Relaxed structures from a DFT study of a free-standing (11-20) film of 7 cation layers cut from wurtzite (P63mc) GaN; bare

They can include metastable forms, forms that only their symmetry keeps from distorting, and reference structures, such as a clean host or a free molecule. Many lattices were held, and may come from another functional. Learned potentials proposed many of the starting structures, and made any amorphous part.

A film (14 Ga and 14 N atoms), relaxed in r2SCAN+rVV10:
28
Lattice="5.1883 0 0 0 5.516 0 0 0 23.6" pbc="T T F"
N 1.939 1.805 7.013
N 4.533 3.676 7.013
Ga 0.125 2.005 7.23
Ga 2.719 3.477 7.23
Ga 2.594 0.886 8.567
N 4.545 0.9 8.607
Ga 0 4.595 8.567
N 1.95 4.58 8.607
Ga 0.008 1.828 10.221
N 1.963 1.811 10.203
Ga 2.602 3.653 10.221
N 4.557 3.67 10.203
Ga 2.596 0.903 11.8
N 4.551 0.901 11.8
Ga 0.002 4.578 11.8
N 1.957 4.58 11.8
Ga 0.008 1.827 13.379
N 1.963 1.811 13.397
Ga 2.602 3.653 13.379
N 4.557 3.67 13.396
Ga 2.593 0.886 15.034
N 4.544 0.9 14.993
N 1.95 4.58 14.993
Ga 5.188 4.595 15.033
Ga 0.124 2.005 16.37
Ga 2.718 3.476 16.37
N 1.938 1.805 16.587
N 4.532 3.676 16.587
